Computed properties of Ca6SO2Br6 (P-31m)

This crystal was modelled from Ca2SCl2 (P-3m1; itself a constructed crystal) by replacing 66.7% of the S by O in an ordered pattern, then replacing Cl by Br.

Method
The geometry is from r2SCAN+D3(BJ) (our DFT code, 500 eV cutoff) under symmetry constraints. Values from the hybrid HSE06+D3(BJ) (our DFT code) and rVV10 (our DFT code) follow a separate relaxation.

Computing times, on virtual CPUs of a shared AMD EPYC server
Method | k-points | One run
r2SCAN+D3(BJ) (our DFT code) | 5×5×3 | 80 s on 1 CPU
rVV10 (our DFT code) | 5×5×3 | 41 s on 1 CPU
r2SCAN+D3(BJ)-ATM (our DFT code) | 5×5×3 | 36 s on 1 CPU
MGGAC (VASP) | 5×5×3 | not given
DD-RSH-CAM (VASP) | 3×3×2 | not given
HSE06+D3(BJ) (our DFT code) | 4×4×3 | 2.4 min on 2 CPUs
One run is the wall time to compute the 15-atom cell from scratch, at fixed geometry with those k-points, plus any analysis of its bands, orbitals and charges, which differs between methods. One run of DD-RSH-CAM (VASP) leaves out the run for its permittivity. Semilocal runs correct the energies, forces and stresses of HSE06+D3(BJ) (our DFT code) for a coarse k-mesh, and a single run's time leaves them out.

The formation energy's elemental references include the Br2 molecule and the S8 molecule. HSE06+D3(BJ) (our DFT code): In tests on layered crystals, this functional made a layer's own lattice about 1% too small, and put the layers about 3% too close. The HSE06+D3(BJ) k-mesh is coarse, which can put its gap about 0.05 eV off.

Properties
Band gap (eV): r2SCAN+D3(BJ) gives 3.85, HSE06+D3(BJ) gives 4.52, rVV10 gives 3.25
Formation energy (eV/atom): r2SCAN+D3(BJ) gives −2.572, HSE06+D3(BJ) gives −2.515, rVV10 gives −2.440
Volume per atom (Å³): r2SCAN+D3(BJ) gives 24.69, HSE06+D3(BJ) gives 23.84, rVV10 gives 25.03
Bulk modulus (GPa): r2SCAN+D3(BJ) gives 27, HSE06+D3(BJ) gives 32, rVV10 gives 29
Harmonic-mean electron mass (m_e): r2SCAN+D3(BJ) gives 0.808, HSE06+D3(BJ) gives 0.722, rVV10 gives 0.804

In r2SCAN+D3(BJ) the gap is indirect; the valence edge is mainly Br p and S p; the conduction edge is mainly Ca d. The hybrid DD-RSH-CAM in the program VASP disagrees on the band gap, giving 6.11 eV.

Stability
At 0 K, rVV10 finds no imaginary vibration at the zone centre.

Structure
Trigonal, P-31m (No. 162), with a = 6.711 Å, c = 9.494 Å
O 2c (1/3, 2/3, 0)
S 1a (0, 0, 0)
Br 6k (0, 0.3235, 0.670)
Ca 6k (0, 0.3567, 0.148)